Relaxed crystal structures

Hf2Mn3Ir (P63/mmc), relaxed in r2SCAN:
{"group": "P6_3/mmc", "cell": {"a": 5.08, "c": 8.546}, "sites": [["Hf", "4f", "1/3", "2/3", 0.0641], ["Mn", "6h", 0.8306, 0.6612, 0.25], ["Ir", "2a", 0, 0, 0]]}
